Relaxed structures from a DFT study of B on Si's site at the Si core of the basal 30° Shockley partial in SiC (P63mc)

They can include metastable forms and reference structures, such as a clean host or a free molecule. Learned potentials proposed many of the starting structures, and made any amorphous part.

The defect in the dipole's cell (BC448Si447, charge -1), relaxed in r2SCAN:
896
Lattice="19.1785 -20.1684 -0.681 18.2296 20.1684 0.7312 0 0 12.3107" pbc="T T T"
Si 11.87 0.264 0.047
Si 20.827 -2.195 0.133
C 15.399 -0.33 0.087
C 17.266 -17.957 0.192
Si 20.831 -17.333 0.195
C 20.886 -15.442 0.249
C 20.901 -5.35 0.242
Si 19.11 -4.726 0.229
C 19.057 -2.832 0.158
C 24.455 -2.774 0.183
Si 15.495 -2.219 0.193
Si 26.241 -2.073 0.194
C 15.551 -15.435 0.286
Si 19.11 -14.809 0.26
C 19.141 -12.913 0.291
C 24.501 -12.926 0.314
Si 15.583 -12.291 0.326
Si 20.925 -12.288 0.292
C 15.593 -10.404 0.326
C 20.933 -10.397 0.303
Si 17.369 -9.772 0.302
Si 22.715 -9.759 0.323
C 17.363 -7.879 0.285
C 22.708 -7.858 0.317
Si 15.584 -7.262 0.299
Si 20.921 -7.24 0.284
C 15.564 -5.376 0.272
Si 13.784 -4.757 0.312
Si 24.487 -4.675 0.277
C 13.744 -2.863 0.276
Si 10.251 -2.319 0.337
C 13.805 -12.905 0.365
C 10.257 -10.395 0.428
C 26.288 -10.402 0.384
Si 12.036 -9.779 0.376
C 12.034 -7.894 0.357
Si 10.253 -7.289 0.418
Si 26.286 -7.203 0.392
C 10.25 -5.415 0.422
C 26.284 -5.296 0.359
Si 28.071 -9.764 0.451
C 28.067 -7.854 0.477
Si 8.479 -4.787 0.496
Si 29.891 -4.685 0.54
C 8.487 -2.907 0.535
C 31.67 -5.348 0.596
C 29.934 -2.793 0.598
Si 8.667 0.247 0.592
C 3.218 -2.845 0.666
Si 4.996 -2.222 0.65
Si 31.741 -2.18 0.688
C 5.071 -0.328 0.748
C 31.854 -0.29 0.832
Si 3.321 0.312 0.777
Si 35.411 0.321 0.837
Si 30.081 0.347 0.878
C 3.423 2.203 0.873
Si 7.049 2.788 0.938
C 8.847 2.115 0.989
C 30.2 2.244 1.027
Si 33.732 2.843 0.961
C 7.09 4.685 0.996
Si 5.302 5.339 0.964
Si 7.112 7.863 1.04
Si 28.464 2.939 1.121
Si 10.699 5.298 1.122
Si 32.013 5.37 1.07
C 10.69 7.212 1.124
C 28.488 4.813 1.161
Si 26.714 5.408 1.239
C 26.709 7.292 1.232
Si 12.473 7.854 1.206
Si 28.487 7.896 1.173
C 12.465 9.754 1.216
Si 24.928 10.395 1.228
C 24.929 12.278 1.223
Si 12.47 12.928 1.248
C 24.992 2.255 1.318
C 12.498 4.684 1.259
C 23.183 4.752 1.323
Si 16.08 5.349 1.328
Si 21.409 5.371 1.343
C 16.053 7.246 1.284
C 21.385 7.264 1.31
Si 17.829 7.876 1.304
Si 23.157 7.891 1.284
C 17.818 9.765 1.293
C 23.15 9.774 1.266
Si 14.248 10.392 1.262
Si 19.597 10.398 1.292
C 14.252 12.292 1.282
C 19.603 12.292 1.3
Si 17.826 12.916 1.308
Si 23.159 12.906 1.27
C 17.851 14.805 1.339
C 23.173 14.791 1.301
Si 16.078 15.44 1.338
Si 21.409 15.43 1.337
Si 25.102 0.357 1.414
C 14.342 2.189 1.423
C 19.709 2.216 1.428
Si 12.526 2.786 1.354
Si 17.923 2.836 1.427
Si 23.23 2.863 1.372
C 17.867 4.726 1.359
C 16.129 17.335 1.4
Si 17.917 17.964 1.417
C 23.357 -0.291 1.521
Si 19.816 0.321 1.534
C 17.997 19.86 1.495
C 18.064 -0.321 1.574
Si 14.456 0.298 1.601
C 19.928 -17.959 1.72
Si 18.161 -17.33 1.739
C 16.397 -2.846 1.732
C 21.738 -2.818 1.693
Si 18.156 -2.209 1.686
Si 23.515 -2.17 1.685
C 12.665 -0.352 1.694
C 18.214 -15.439 1.794
Si 16.442 -14.807 1.824
Si 21.79 -14.815 1.797
C 21.819 -12.915 1.828
Si 18.25 -12.29 1.835
C 18.26 -10.401 1.84
Si 20.039 -9.766 1.838
C 14.695 -7.882 1.847
C 20.032 -7.87 1.824
Si 18.25 -7.252 1.816
C 18.228 -5.364 1.78
C 23.587 -5.326 1.816
Si 16.445 -4.739 1.792
Si 21.789 -4.712 1.774
C 27.216 -2.72 1.814
Si 12.831 -2.235 1.808
C 16.471 -12.913 1.855
Si 12.921 -12.281 1.914
Si 23.606 -12.292 1.85
C 12.928 -10.4 1.907
C 23.61 -10.395 1.868
Si 14.702 -9.774 1.867
Si 25.394 -9.756 1.913
C 25.389 -7.845 1.919
Si 12.914 -7.269 1.884
Si 23.601 -7.222 1.859
C 12.895 -5.381 1.867
Si 11.115 -4.76 1.944
Si 27.194 -4.642 1.901
Si 9.365 -9.779 1.975
C 9.363 -7.901 1.962
Si 7.59 -7.279 2.022
Si 28.966 -7.217 2.033
C 7.598 -5.402 2.045
C 28.977 -5.315 2.049
C 11.069 -2.833 1.951
Si 5.838 -4.751 2.105
Si 7.665 -2.26 2.117
Si 29.05 -2.147 2.139
Si 32.577 -4.717 2.158
C 5.875 -2.857 2.163
C 32.627 -2.822 2.226
Si 2.344 -2.209 2.216
C 7.825 -0.368 2.195
Si 27.636 0.552 2.217
Si 34.423 -2.198 2.265
C 2.416 -0.314 2.293
Si 0.661 0.319 2.316
Si 6.023 0.287 2.277
C 29.26 -0.291 2.442
C 34.51 -0.304 2.364
Si 32.741 0.329 2.393
C 6.124 2.175 2.445
Si 4.341 2.82 2.43
C 32.84 2.22 2.496
C 4.393 4.713 2.487
Si 9.781 2.727 2.62
Si 31.082 2.856 2.56
C 9.791 4.646 2.626
C 31.124 4.748 2.615
Si 8.001 5.311 2.559
C 8.008 7.222 2.585
C 27.618 2.356 2.693
Si 29.365 5.406 2.69
C 29.376 7.29 2.704
Si 9.793 7.852 2.653
C 9.787 9.756 2.679
Si 11.569 10.395 2.745
Si 25.859 2.91 2.818
C 25.828 4.789 2.798
Si 13.397 5.329 2.8
Si 24.059 5.392 2.844
C 13.376 7.231 2.76
C 24.044 7.28 2.822
Si 15.155 7.866 2.811
Si 20.496 7.883 2.846
Si 25.82 7.897 2.777
C 15.144 9.759 2.807
C 20.486 9.77 2.83
C 25.816 9.774 2.759
Si 16.925 10.395 2.829
Si 22.263 10.4 2.809
C 11.569 12.301 2.772
C 16.931 12.292 2.842
C 22.267 12.289 2.811
Si 15.151 12.918 2.83
Si 20.495 12.914 2.839
C 11.608 2.135 2.896
C 22.357 2.231 2.93
C 15.192 4.713 2.868
C 20.528 4.736 2.894
Si 18.749 5.36 2.89
C 18.722 7.255 2.85
C 15.176 14.809 2.862
C 20.516 14.801 2.87
Si 18.747 15.436 2.888
C 18.793 17.33 2.945
C 26.07 -0.239 2.969
Si 22.46 0.337 3.041
C 17.04 2.206 2.976
Si 15.242 2.823 2.95
Si 20.582 2.846 2.953
C 15.407 -0.334 3.132
C 20.707 -0.31 3.091
Si 17.155 0.31 3.089
C 19.055 -2.832 3.238
Si 20.823 -2.196 3.211
C 17.266 -17.957 3.269
Si 20.832 -17.333 3.271
C 20.886 -15.442 3.327
Si 19.11 -14.81 3.337
C 15.565 -5.376 3.346
C 20.9 -5.351 3.32
Si 19.109 -4.727 3.307
C 13.745 -2.868 3.333
C 24.455 -2.782 3.259
Si 15.496 -2.223 3.258
Si 26.246 -2.102 3.269
Si 11.794 0.254 3.295
C 15.55 -15.435 3.363
C 13.806 -12.906 3.443
C 19.141 -12.914 3.369
C 24.499 -12.923 3.391
Si 15.583 -12.291 3.402
Si 20.925 -12.289 3.369
C 15.593 -10.405 3.4
C 20.933 -10.397 3.38
Si 17.369 -9.773 3.379
Si 22.715 -9.76 3.4
C 12.034 -7.895 3.434
C 17.363 -7.879 3.361
C 22.708 -7.859 3.394
Si 15.584 -7.262 3.376
Si 20.921 -7.241 3.361
C 26.285 -5.297 3.433
Si 13.785 -4.759 3.384
Si 24.485 -4.681 3.354
C 10.257 -10.393 3.506
C 26.288 -10.402 3.461
Si 12.037 -9.778 3.452
Si 28.071 -9.764 3.528
Si 10.253 -7.29 3.486
Si 26.287 -7.205 3.468
C 10.248 -5.418 3.492
C 28.068 -7.854 3.553
Si 8.477 -4.793 3.585
Si 29.892 -4.693 3.624
C 8.475 -2.918 3.646
Si 10.23 -2.318 3.598
C 31.671 -5.349 3.674
C 3.219 -2.844 3.737
C 29.935 -2.8 3.693
Si 4.998 -2.222 3.72
Si 31.742 -2.183 3.773
C 5.08 -0.327 3.792
Si 3.325 0.312 3.834
Si 8.594 0.262 3.841
C 31.849 -0.291 3.93
Si 35.413 0.321 3.913
C 3.426 2.202 3.948
Si 30.081 0.351 3.991
Si 7.035 2.803 4.023
Si 33.732 2.843 4.037
Si 5.298 5.344 4.043
C 8.812 2.138 4.085
C 30.201 2.238 4.107
C 7.082 4.695 4.075
Si 32.013 5.37 4.147
Si 7.111 7.863 4.118
C 10.219 -0.507 4.16
Si 28.466 2.913 4.216
C 28.484 4.796 4.244
Si 10.701 5.298 4.197
C 10.691 7.212 4.2
C 12.504 4.688 4.33
Si 26.713 5.409 4.317
C 26.709 7.292 4.31
Si 12.473 7.854 4.283
Si 28.487 7.9 4.251
C 12.465 9.754 4.294
C 23.15 9.775 4.343
Si 14.249 10.391 4.339
Si 24.928 10.396 4.305
C 24.929 12.28 4.3
Si 12.471 12.927 4.325
Si 23.159 12.907 4.345
C 25.001 2.262 4.387
Si 12.539 2.796 4.426
Si 23.23 2.863 4.445
C 17.866 4.725 4.437
C 23.183 4.753 4.399
Si 16.078 5.348 4.406
Si 21.408 5.371 4.42
C 16.052 7.245 4.362
C 21.384 7.264 4.387
Si 17.829 7.875 4.382
Si 23.156 7.894 4.362
C 17.818 9.765 4.37
Si 19.597 10.398 4.37
C 14.253 12.291 4.36
C 19.603 12.292 4.378
Si 17.826 12.916 4.386
C 17.851 14.805 4.417
C 23.174 14.791 4.374
Si 16.078 15.44 4.416
Si 21.409 15.431 4.412
Si 25.131 0.37 4.479
C 14.359 2.191 4.495
C 19.706 2.215 4.507
Si 17.92 2.834 4.506
C 16.129 17.334 4.477
Si 17.917 17.964 4.495
C 23.372 -0.286 4.583
Si 19.805 0.32 4.613
C 17.997 19.859 4.574
C 18.046 -0.32 4.655
Si 14.541 0.297 4.663
C 19.93 -17.96 4.798
Si 18.161 -17.331 4.817
C 16.386 -2.842 4.811
C 21.739 -2.818 4.769
Si 18.149 -2.209 4.764
Si 23.514 -2.169 4.758
C 12.85 -0.367 4.751
C 18.213 -15.44 4.872
Si 16.441 -14.808 4.903
Si 21.787 -14.811 4.876
C 16.469 -12.913 4.933
C 21.817 -12.913 4.906
Si 18.25 -12.291 4.913
Si 23.605 -12.292 4.929
C 18.259 -10.402 4.918
C 23.61 -10.395 4.947
Si 14.707 -9.78 4.945
Si 20.039 -9.767 4.916
C 14.706 -7.895 4.925
C 20.031 -7.871 4.902
Si 18.248 -7.252 4.894
Si 23.6 -7.226 4.936
C 12.929 -5.42 4.945
C 18.225 -5.363 4.858
C 23.586 -5.332 4.892
Si 16.44 -4.738 4.871
Si 21.789 -4.713 4.851
C 27.199 -2.729 4.895
Si 12.876 -2.262 4.881
Si 12.922 -12.28 4.992
C 12.928 -10.399 4.985
Si 25.395 -9.756 4.991
C 9.365 -7.894 5.041
C 25.39 -7.846 4.996
Si 12.931 -7.289 4.961
Si 11.155 -4.839 5.018
Si 27.189 -4.651 4.98
C 11.169 -3.009 5.02
Si 9.367 -9.776 5.054
Si 7.589 -7.281 5.102
Si 28.965 -7.221 5.111
C 7.59 -5.407 5.126
C 28.974 -5.32 5.129
Si 5.828 -4.757 5.184
Si 32.58 -4.72 5.236
C 5.843 -2.87 5.243
Si 7.602 -2.252 5.199
Si 29.022 -2.144 5.222
C 32.634 -2.826 5.303
Si 2.351 -2.209 5.293
Si 34.428 -2.2 5.343
C 7.614 -0.358 5.295
C 2.434 -0.313 5.37
C 34.521 -0.306 5.44
Si 0.668 0.317 5.393
Si 5.927 0.303 5.368
C 29.161 -0.262 5.515
Si 32.762 0.33 5.468
C 6.1 2.188 5.525
Si 4.331 2.832 5.51
C 32.844 2.22 5.573
Si 31.088 2.858 5.639
C 4.387 4.721 5.566
Si 8.002 5.311 5.636
Si 9.8 2.74 5.687
C 9.797 4.653 5.702
C 31.124 4.749 5.692
C 8.008 7.223 5.662
Si 9.793 7.851 5.73
C 27.591 2.371 5.777
Si 29.367 5.412 5.763
C 13.374 7.229 5.839
C 29.376 7.292 5.779
C 9.787 9.756 5.757
C 25.817 9.777 5.836
Si 11.57 10.395 5.823
C 11.57 12.301 5.85
C 10.245 -0.516 5.9
Si 25.839 2.924 5.898
C 15.191 4.712 5.949
C 25.822 4.796 5.878
Si 13.395 5.326 5.881
Si 24.054 5.397 5.923
C 18.722 7.255 5.928
C 24.042 7.283 5.899
Si 15.155 7.865 5.889
Si 20.496 7.883 5.924
Si 25.819 7.899 5.854
C 15.144 9.759 5.884
C 20.487 9.77 5.908
Si 16.925 10.394 5.907
Si 22.264 10.401 5.887
C 16.931 12.291 5.92
C 22.268 12.291 5.889
Si 15.152 12.917 5.908
Si 20.495 12.915 5.917
C 15.178 14.808 5.94
C 20.517 14.802 5.948
C 25.949 -0.285 6.04
C 11.639 2.154 5.956
C 22.363 2.23 6.007
Si 15.239 2.822 6.031
Si 20.585 2.845 6.03
C 20.53 4.735 5.971
Si 18.749 5.36 5.968
Si 18.748 15.437 5.965
C 18.795 17.332 6.023
Si 22.468 0.335 6.112
Si 27.59 0.553 6.139
C 17.038 2.206 6.058
C 15.4 -0.33 6.243
C 20.714 -0.311 6.165
Si 11.87 0.264 6.202
Si 17.152 0.311 6.187
C 17.265 -17.958 6.348
C 19.056 -2.833 6.314
C 24.434 -2.799 6.338
Si 15.496 -2.219 6.349
Si 20.824 -2.198 6.288
Si 26.212 -2.134 6.349
Si 20.831 -17.333 6.351
C 15.549 -15.436 6.442
C 20.886 -15.442 6.404
Si 19.11 -14.81 6.416
C 19.14 -12.913 6.446
Si 20.924 -12.289 6.447
C 17.363 -7.879 6.44
Si 20.921 -7.242 6.439
C 15.564 -5.376 6.427
C 20.9 -5.352 6.397
Si 19.109 -4.727 6.384
Si 24.476 -4.692 6.432
C 13.745 -2.863 6.431
C 13.804 -12.907 6.521
C 24.501 -12.926 6.469
Si 15.582 -12.291 6.481
C 15.592 -10.405 6.481
C 20.933 -10.397 6.458
C 26.288 -10.402 6.539
Si 12.036 -9.779 6.532
Si 17.369 -9.773 6.458
Si 22.715 -9.76 6.479
C 12.034 -7.895 6.512
C 22.708 -7.859 6.472
Si 15.584 -7.262 6.455
Si 26.286 -7.207 6.547
C 26.282 -5.298 6.513
Si 13.784 -4.757 6.467
Si 10.251 -2.319 6.493
C 10.258 -10.396 6.584
Si 28.071 -9.765 6.606
C 28.067 -7.854 6.632
Si 10.253 -7.289 6.573
C 10.25 -5.415 6.577
Si 8.479 -4.787 6.651
Si 29.893 -4.694 6.699
C 8.487 -2.907 6.691
Si 8.667 0.247 6.747
C 31.672 -5.349 6.752
C 3.218 -2.845 6.821
C 29.938 -2.8 6.76
Si 4.996 -2.222 6.806
Si 31.748 -2.189 6.846
C 5.071 -0.328 6.904
Si 3.321 0.312 6.932
C 31.876 -0.297 6.993
Si 35.41 0.32 6.995
C 3.423 2.203 7.029
Si 30.135 0.342 7.069
C 8.847 2.115 7.144
Si 7.049 2.788 7.093
Si 33.73 2.841 7.119
Si 5.302 5.339 7.12
C 30.2 2.24 7.182
C 7.09 4.685 7.151
Si 32.011 5.368 7.227
Si 7.112 7.863 7.196
Si 28.476 2.964 7.302
C 28.489 4.822 7.321
Si 10.699 5.298 7.278
C 10.69 7.212 7.279
Si 28.488 7.895 7.331
C 12.498 4.683 7.414
Si 26.71 5.414 7.398
C 16.053 7.246 7.439
C 26.708 7.294 7.388
Si 12.473 7.854 7.361
Si 23.156 7.893 7.441
C 12.465 9.754 7.371
C 17.818 9.765 7.448
C 23.15 9.775 7.422
Si 14.248 10.391 7.417
Si 19.597 10.398 7.448
Si 24.928 10.395 7.384
C 14.253 12.291 7.437
C 24.929 12.279 7.379
Si 12.471 12.926 7.404
Si 23.159 12.906 7.425
C 25 2.252 7.471
Si 12.526 2.786 7.51
Si 23.229 2.862 7.528
C 17.868 4.726 7.514
C 23.184 4.752 7.478
Si 16.08 5.349 7.484
Si 21.408 5.37 7.499
C 21.385 7.264 7.465
Si 17.83 7.875 7.46
C 19.603 12.292 7.455
Si 17.826 12.916 7.464
C 17.851 14.805 7.495
C 23.173 14.791 7.456
Si 16.077 15.44 7.494
Si 21.409 15.43 7.492
Si 25.081 0.351 7.593
C 14.343 2.189 7.578
C 19.711 2.216 7.584
Si 17.924 2.836 7.583
C 16.128 17.335 7.556
Si 17.917 17.964 7.573
C 18.067 -0.321 7.732
C 23.348 -0.297 7.681
Si 19.819 0.32 7.693
C 17.996 19.859 7.651
C 21.734 -2.821 7.849
Si 18.157 -2.209 7.842
Si 23.508 -2.179 7.844
C 12.665 -0.352 7.85
Si 14.456 0.298 7.756
C 19.928 -17.959 7.876
Si 18.161 -17.33 7.895
C 18.213 -15.44 7.949
C 18.228 -5.364 7.936
Si 16.445 -4.739 7.948
Si 21.786 -4.715 7.93
C 16.398 -2.846 7.888
Si 16.442 -14.808 7.98
Si 21.79 -14.815 7.953
C 16.47 -12.914 8.011
C 21.818 -12.915 7.984
Si 18.25 -12.29 7.99
Si 23.606 -12.292 8.006
C 18.26 -10.402 7.995
C 23.61 -10.395 8.024
Si 14.701 -9.775 8.023
Si 20.039 -9.766 7.994
C 14.695 -7.882 8.003
C 20.032 -7.87 7.98
Si 12.914 -7.269 8.039
Si 18.25 -7.252 7.972
Si 23.6 -7.226 8.016
C 12.896 -5.381 8.023
C 23.584 -5.333 7.974
C 27.206 -2.721 7.969
Si 12.831 -2.235 7.963
Si 12.92 -12.283 8.071
C 12.927 -10.402 8.063
Si 9.365 -9.78 8.131
Si 25.394 -9.756 8.069
C 9.363 -7.901 8.118
C 25.389 -7.846 8.075
Si 11.115 -4.76 8.099
Si 27.191 -4.649 8.059
C 11.069 -2.833 8.106
Si 7.59 -7.279 8.178
Si 28.965 -7.218 8.19
C 7.598 -5.402 8.201
C 28.976 -5.315 8.208
Si 5.838 -4.752 8.261
Si 32.577 -4.718 8.317
C 5.875 -2.857 8.319
Si 7.665 -2.26 8.273
Si 29.05 -2.154 8.304
C 32.627 -2.823 8.386
Si 2.344 -2.209 8.371
Si 34.423 -2.199 8.424
C 7.825 -0.368 8.351
C 2.416 -0.313 8.449
Si 6.023 0.287 8.432
C 34.51 -0.305 8.524
Si 0.661 0.319 8.472
Si 27.635 0.546 8.502
C 29.271 -0.293 8.612
Si 32.743 0.328 8.567
C 6.124 2.175 8.6
Si 4.341 2.82 8.585
C 4.393 4.713 8.643
C 32.839 2.218 8.654
Si 31.08 2.853 8.73
Si 8.001 5.311 8.715
C 8.008 7.222 8.74
Si 9.781 2.727 8.775
C 9.791 4.646 8.781
C 31.122 4.745 8.773
Si 9.793 7.851 8.808
C 9.787 9.756 8.835
C 27.62 2.362 8.863
Si 29.362 5.399 8.861
C 13.376 7.231 8.916
C 29.374 7.284 8.863
Si 25.819 7.897 8.934
C 25.816 9.774 8.915
Si 11.569 10.395 8.901
C 11.569 12.302 8.927
Si 25.856 2.911 8.985
C 15.192 4.713 9.023
C 20.53 4.735 9.05
C 25.828 4.788 8.954
Si 13.397 5.329 8.955
Si 18.75 5.359 9.046
Si 24.058 5.392 9.002
C 18.722 7.255 9.006
C 24.044 7.28 8.977
Si 15.155 7.866 8.966
Si 20.496 7.882 9.002
C 15.144 9.759 8.962
C 20.486 9.77 8.985
Si 16.925 10.395 8.984
Si 22.263 10.4 8.966
C 16.931 12.292 8.998
C 22.267 12.289 8.967
Si 15.151 12.918 8.986
Si 20.495 12.914 8.995
C 15.176 14.809 9.018
C 20.516 14.801 9.025
Si 18.747 15.436 9.043
C 26.059 -0.248 9.139
C 11.608 2.135 9.052
C 17.04 2.206 9.131
C 22.363 2.23 9.088
Si 15.243 2.823 9.106
Si 20.585 2.845 9.109
C 18.793 17.33 9.101
Si 17.156 0.31 9.245
Si 22.471 0.336 9.211
C 15.408 -0.334 9.287
C 20.715 -0.309 9.253
C 17.266 -17.957 9.425
Si 20.832 -17.333 9.426
C 19.056 -2.832 9.395
C 24.451 -2.785 9.414
Si 15.496 -2.223 9.414
Si 20.825 -2.196 9.37
Si 26.241 -2.112 9.437
C 15.551 -15.435 9.519
C 20.887 -15.442 9.482
Si 19.111 -14.81 9.493
C 19.141 -12.913 9.524
C 24.499 -12.923 9.547
Si 20.925 -12.289 9.524
C 20.933 -10.397 9.536
Si 17.369 -9.773 9.535
C 17.363 -7.879 9.516
Si 15.584 -7.262 9.532
Si 20.921 -7.241 9.518
C 15.565 -5.376 9.502
C 20.9 -5.351 9.477
Si 13.785 -4.759 9.54
Si 19.11 -4.727 9.464
Si 24.483 -4.683 9.51
C 13.745 -2.868 9.488
Si 11.794 0.254 9.451
C 13.806 -12.906 9.598
Si 15.583 -12.291 9.557
C 15.593 -10.405 9.556
C 26.288 -10.402 9.617
Si 12.036 -9.779 9.608
Si 22.715 -9.76 9.557
C 12.034 -7.895 9.589
C 22.708 -7.859 9.552
Si 10.253 -7.29 9.641
Si 26.287 -7.205 9.624
C 10.248 -5.418 9.648
C 26.284 -5.297 9.59
C 10.256 -10.394 9.662
Si 28.071 -9.764 9.683
C 28.067 -7.854 9.709
Si 8.477 -4.793 9.74
C 31.669 -5.347 9.831
Si 29.888 -4.686 9.787
C 8.475 -2.918 9.801
Si 10.23 -2.318 9.753
C 3.219 -2.844 9.893
C 29.926 -2.791 9.859
Si 4.998 -2.222 9.875
Si 31.734 -2.18 9.935
C 5.081 -0.327 9.947
Si 3.325 0.312 9.989
Si 8.594 0.262 9.996
C 31.834 -0.291 10.098
Si 35.413 0.321 10.072
C 3.426 2.202 10.103
Si 30.048 0.35 10.201
C 8.812 2.138 10.241
Si 7.035 2.803 10.178
Si 33.732 2.843 10.196
C 7.082 4.695 10.231
Si 5.298 5.344 10.198
C 10.219 -0.507 10.315
C 30.198 2.237 10.27
Si 32.013 5.369 10.304
Si 7.111 7.863 10.273
Si 28.449 2.876 10.425
C 28.478 4.776 10.413
Si 10.7 5.298 10.352
C 10.691 7.212 10.356
Si 12.473 7.854 10.439
Si 28.486 7.898 10.408
C 12.465 9.754 10.449
C 25.007 2.262 10.546
C 12.504 4.688 10.485
Si 26.713 5.4 10.48
C 16.052 7.245 10.517
C 21.385 7.264 10.543
C 26.709 7.287 10.466
Si 17.829 7.875 10.538
Si 23.157 7.891 10.518
C 17.818 9.765 10.526
C 23.15 9.774 10.499
Si 14.248 10.392 10.495
Si 19.597 10.398 10.526
Si 24.928 10.396 10.461
C 14.252 12.292 10.515
C 19.603 12.292 10.533
C 24.929 12.28 10.455
Si 12.47 12.928 10.482
Si 17.826 12.916 10.542
Si 23.159 12.907 10.501
C 23.174 14.791 10.529
C 14.359 2.191 10.65
Si 12.539 2.796 10.581
Si 23.239 2.86 10.605
C 17.866 4.725 10.592
C 23.186 4.751 10.555
Si 16.078 5.348 10.561
Si 21.411 5.37 10.576
C 17.851 14.805 10.573
Si 16.078 15.44 10.572
Si 21.409 15.431 10.567
C 16.13 17.334 10.633
Si 25.182 0.374 10.685
C 19.707 2.215 10.662
Si 17.92 2.834 10.661
Si 17.917 17.964 10.651
C 17.998 19.859 10.73
C 18.047 -0.319 10.811
C 23.401 -0.282 10.753
Si 14.54 0.297 10.818
Si 19.807 0.32 10.771
C 21.744 -2.814 10.926
Si 18.149 -2.208 10.92
Si 23.523 -2.163 10.92
C 12.85 -0.367 10.906
C 19.931 -17.96 10.953
Si 18.162 -17.331 10.972
C 18.214 -15.44 11.027
Si 21.787 -14.811 11.031
Si 18.248 -7.252 11.05
C 18.225 -5.363 11.014
Si 16.44 -4.738 11.026
Si 21.792 -4.709 11.007
C 16.387 -2.842 10.966
C 27.193 -2.726 11.049
Si 12.876 -2.262 11.037
Si 16.442 -14.807 11.058
C 16.47 -12.913 11.088
C 21.817 -12.913 11.062
Si 12.922 -12.28 11.147
Si 18.25 -12.29 11.068
Si 23.606 -12.292 11.084
C 12.928 -10.399 11.14
C 18.26 -10.401 11.073
C 23.611 -10.395 11.103
Si 14.707 -9.78 11.1
Si 20.039 -9.766 11.072
Si 25.395 -9.755 11.147
C 14.706 -7.895 11.08
C 20.031 -7.87 11.058
Si 12.931 -7.289 11.117
Si 23.602 -7.222 11.094
C 12.929 -5.42 11.1
C 23.588 -5.327 11.051
Si 27.189 -4.643 11.139
Si 9.366 -9.776 11.209
C 9.365 -7.893 11.196
C 25.39 -7.845 11.153
Si 11.155 -4.839 11.173
C 11.169 -3.009 11.176
Si 7.588 -7.281 11.257
Si 28.964 -7.218 11.267
C 7.59 -5.407 11.281
C 28.971 -5.319 11.285
Si 5.828 -4.757 11.339
Si 32.579 -4.718 11.392
C 5.843 -2.87 11.398
Si 7.602 -2.252 11.354
Si 2.351 -2.209 11.449
Si 28.995 -2.092 11.39
C 32.633 -2.826 11.459
Si 34.425 -2.199 11.499
C 7.614 -0.358 11.451
C 2.435 -0.313 11.525
Si 0.669 0.317 11.549
Si 5.927 0.303 11.524
C 34.518 -0.305 11.596
Si 32.755 0.33 11.63
C 29.043 -0.208 11.706
C 6.1 2.188 11.68
C 32.844 2.221 11.729
Si 4.331 2.832 11.665
C 4.387 4.721 11.721
Si 9.8 2.74 11.843
Si 31.086 2.858 11.799
C 31.126 4.75 11.848
Si 8.002 5.311 11.792
C 8.008 7.223 11.818
C 9.797 4.653 11.858
Si 29.365 5.407 11.922
C 29.377 7.29 11.934
Si 9.793 7.851 11.886
C 9.787 9.756 11.912
C 27.586 2.246 11.964
C 25.83 4.779 12.035
Si 13.395 5.326 12.036
C 13.374 7.229 11.995
Si 15.154 7.866 12.044
Si 25.82 7.897 12.01
C 15.143 9.759 12.04
C 25.817 9.776 11.992
Si 11.569 10.396 11.978
Si 22.264 10.4 12.043
C 11.569 12.302 12.005
C 22.268 12.291 12.044
C 10.245 -0.516 12.055
C 11.639 2.154 12.111
Si 25.869 2.89 12.063
C 15.191 4.712 12.104
C 20.53 4.735 12.126
Si 18.75 5.36 12.123
Si 24.062 5.387 12.079
C 18.722 7.255 12.083
C 24.045 7.278 12.055
Si 20.496 7.883 12.079
C 20.487 9.77 12.063
Si 16.925 10.394 12.062
C 16.931 12.291 12.075
Si 15.151 12.917 12.064
Si 20.496 12.915 12.072
C 15.177 14.808 12.095
C 20.517 14.802 12.103
Si 18.748 15.437 12.121
C 26.089 -0.209 12.224
C 17.038 2.206 12.213
C 22.363 2.23 12.162
Si 15.239 2.822 12.186
Si 20.586 2.845 12.185
C 18.796 17.331 12.179
C 20.717 -0.309 12.32
Si 17.151 0.311 12.342
Si 22.475 0.336 12.269
B 27.577 0.589 12.345
